Relaxed surfaces of Cu2CdGeSe3S (Cm)

Miller indices refer to the conventional cell with roughly a = 8.1 Å, b = 8.2 Å, c = 6.8 Å, beta = 125.9°. A slab's termination, or an adsorbate's site, needn't be the most stable one. Unless it was free, the lattice is the bulk crystal's, which may come from another functional.

A (221) slab (6 Cd, 12 Cu, 6 Ge, 6 S and 18 Se atoms), relaxed in r2SCAN with the first 16 atoms held:
48
Lattice="5.7224 0 0 0.1155 15.8276 0 0 0 24.5767" pbc="T T F"
Cu 1.579 8.997 11.21
Se 0.183 11.002 11.168
Cu 1.36 0.968 11.322
Se 5.618 2.924 11.327
Se 5.621 7.206 11.295
Ge 1.483 12.99 11.299
Cd 1.477 5.054 11.35
S 0.226 14.864 11.42
Se 2.974 1.032 13.157
Cu 4.486 14.854 13.199
Ge 4.274 3.02 13.288
Cu 4.267 6.825 13.311
Se 2.802 8.781 13.316
Cd 4.383 10.911 13.339
Se 2.805 13.062 13.284
S 3.017 4.893 13.409
Se 5.498 11.349 7.048
Se 0.155 15.225 7.119
S 0.074 3.233 7.307
Se 5.589 7.078 7.322
Cu 1.018 5.112 7.947
Cd 1.092 9.377 7.936
Cu 0.955 13.168 7.851
Ge 0.984 1.365 7.952
Cu 4.459 10.905 9.142
Cu 4.534 3.171 9.168
Se 3.015 5.094 9.183
Ge 4.29 7.135 9.287
Se 2.805 12.801 9.315
Cd 4.403 14.866 9.329
Se 2.82 1.366 9.399
S 3.093 9.065 9.488
Se 0.22 6.823 15.107
Se 5.814 14.595 15.215
Cd 1.403 1.084 15.323
Se 5.599 3.2 15.274
Ge 1.432 8.889 15.296
Cu 1.811 4.884 15.358
S 0.228 10.829 15.38
Cu 1.609 12.646 15.374
Cu 4.086 10.787 16.55
Cu 3.743 2.731 16.738
Cd 3.857 6.565 16.726
Ge 3.985 14.683 16.663
Se 2.76 8.949 17.247
S 3.001 0.75 17.337
Se 2.996 12.716 17.338
Se 2.577 4.545 17.574

A (221) slab (12 Cd, 24 Cu, 12 Ge, 12 S and 36 Se atoms), relaxed in r2SCAN with the first 44 atoms held:
96
Lattice="5.7224 0 0 0.2311 31.6552 0 0 0 26.3133" pbc="T T F"
Se 5.596 3.092 11.043
Ge 1.458 8.877 11.047
Se 5.712 18.919 11.043
Ge 1.574 24.704 11.047
Cd 1.452 0.941 11.098
Cu 1.451 12.682 11.07
Se 5.708 14.638 11.075
Cd 1.567 16.768 11.098
Cu 1.567 28.509 11.07
Se 5.824 30.465 11.075
S 0.201 10.75 11.168
S 0.316 26.578 11.168
Cu 4.461 10.74 12.947
Se 3.065 12.746 12.904
Cu 4.577 26.568 12.947
Se 3.18 28.573 12.904
Se 2.78 8.949 13.031
Ge 4.365 14.734 13.036
Se 2.896 24.776 13.031
Ge 4.481 30.561 13.036
Cu 4.242 2.711 13.058
Se 2.777 4.667 13.064
Cd 4.359 6.797 13.087
Cu 4.358 18.539 13.058
Se 2.893 20.495 13.064
Cd 4.474 22.625 13.087
S 2.992 0.78 13.157
S 3.108 16.607 13.157
Cu 1.53 0.77 14.936
Se 0.134 2.775 14.893
Cu 1.645 16.597 14.936
Se 0.249 18.603 14.893
Ge 1.434 4.763 15.025
Cu 1.426 8.568 15.047
Se 5.687 14.806 15.02
Ge 1.549 20.591 15.025
Cu 1.542 24.395 15.047
Se 5.803 30.633 15.02
S 0.176 6.637 15.146
Se 5.684 10.524 15.052
Cd 1.543 12.654 15.076
S 0.292 22.464 15.146
Se 5.799 26.352 15.052
Cd 1.658 28.482 15.076
S 5.505 28.829 8.001
Se 2.933 0.853 8.822
Se 2.983 16.936 8.818
Se 2.079 28.965 8.753
Se 2.577 13.087 8.927
S 2.858 4.786 9.042
S 3.007 20.857 9.033
Se 2.749 8.722 9.082
Se 2.868 24.712 9.054
Cu 4.406 30.428 9.063
Cd 4.163 27.053 9.271
Ge 3.879 2.898 9.472
Cd 3.91 11.072 9.627
Cu 3.823 14.908 9.624
Ge 3.913 18.949 9.552
Cu 4.016 22.726 9.644
Cu 3.82 6.672 9.687
Cu 1.644 4.933 10.935
Se 0.141 6.829 10.91
Cu 1.762 20.72 10.91
Se 0.284 22.666 10.903
Se 3.219 24.4 16.843
Se 2.945 4.833 16.924
Se 3.092 8.565 16.858
Cd 4.191 2.434 16.992
Ge 4.304 10.637 17.027
Se 2.975 16.34 16.95
Se 2.876 20.776 17.009
Ge 4.435 26.469 17.036
Se 2.581 0.351 17.061
Cu 4.752 6.633 17.117
S 3.105 12.575 17.119
Cu 4.489 14.392 17.109
Cd 4.399 18.663 17.057
Cu 4.806 22.47 17.094
S 3.235 28.414 17.112
Cu 4.641 30.278 17.176
Ge 0.35 0.54 18.061
Cu 1.244 5.45 18.271
Cu 1.24 12.553 18.283
Cu 1.387 28.381 18.315
Ge 1.145 16.437 18.395
Cd 1 8.358 18.496
Cu 1.022 20.31 18.47
Cd 1.129 24.14 18.459
Se 5.627 10.722 18.986
Se 5.772 26.518 18.979
Se 0.148 14.473 19.077
S 0.28 18.331 19.068
Se 5.908 30.21 19.209
Se 5.572 22.115 19.307
Se 5.328 6.394 19.429

A (221) slab (9 Cd, 18 Cu, 9 Ge, 9 S and 27 Se atoms), relaxed in r2SCAN with the first 24 atoms held:
72
Lattice="5.7224 0 0 0.1155 15.8276 0 0 0 30.5433" pbc="T T F"
Se 2.974 1.032 13.157
Cu 4.486 14.854 13.199
Ge 4.274 3.02 13.288
Cu 4.267 6.825 13.311
Se 2.802 8.781 13.316
Cd 4.383 10.911 13.339
Se 2.805 13.062 13.284
S 3.017 4.893 13.409
Se 0.158 6.889 15.146
Cu 1.555 4.883 15.188
Cd 1.452 0.941 15.328
Se 5.596 3.092 15.273
Ge 1.458 8.877 15.277
Cu 1.451 12.682 15.3
Se 5.708 14.638 15.305
S 0.201 10.75 15.398
Se 3.065 12.746 17.134
Cu 4.461 10.74 17.177
Cu 4.242 2.711 17.288
Se 2.777 4.667 17.294
Cd 4.359 6.797 17.317
Se 2.78 8.949 17.261
Ge 4.365 14.734 17.266
S 2.992 0.78 17.387
Se 5.498 11.343 7.037
Se 0.131 15.244 7.132
S 0.078 3.244 7.316
Se 5.592 7.077 7.359
Cu 0.924 13.182 7.846
Cd 1.09 9.382 7.942
Ge 0.98 1.374 7.963
Cu 1.028 5.113 7.98
Cu 4.427 10.914 9.117
Cu 4.548 3.175 9.188
Se 3.025 5.096 9.215
Ge 4.296 7.139 9.324
Se 2.777 12.808 9.306
Se 2.821 1.374 9.404
Cd 4.391 14.864 9.357
S 3.087 9.067 9.503
Se 0.13 10.999 11.146
Cu 1.572 9.036 11.218
Cu 1.38 0.943 11.332
Se 5.655 2.905 11.327
Se 5.627 7.233 11.342
Ge 1.465 12.978 11.304
Cd 1.469 5.088 11.37
S 0.211 14.894 11.441
Cu 1.558 0.779 19.146
Se 0.133 2.741 19.085
Se 5.683 10.471 19.234
Se 5.73 14.819 19.248
Ge 1.417 4.778 19.256
Cu 1.454 8.541 19.296
Cd 1.511 12.608 19.279
S 0.149 6.661 19.386
Se 3.101 8.558 21.082
Se 2.864 0.5 21.175
Cd 4.284 2.823 21.243
Se 2.744 4.933 21.246
Ge 4.318 10.625 21.226
Cu 4.678 6.612 21.338
S 3.119 12.569 21.295
Cu 4.507 14.383 21.317
Cu 1.261 12.532 22.475
Ge 1.028 0.588 22.613
Cu 0.884 4.46 22.701
Cd 1.007 8.298 22.693
Se 5.649 10.697 23.173
S 0.141 2.475 23.278
Se 0.162 14.445 23.29
Se 5.456 6.28 23.55
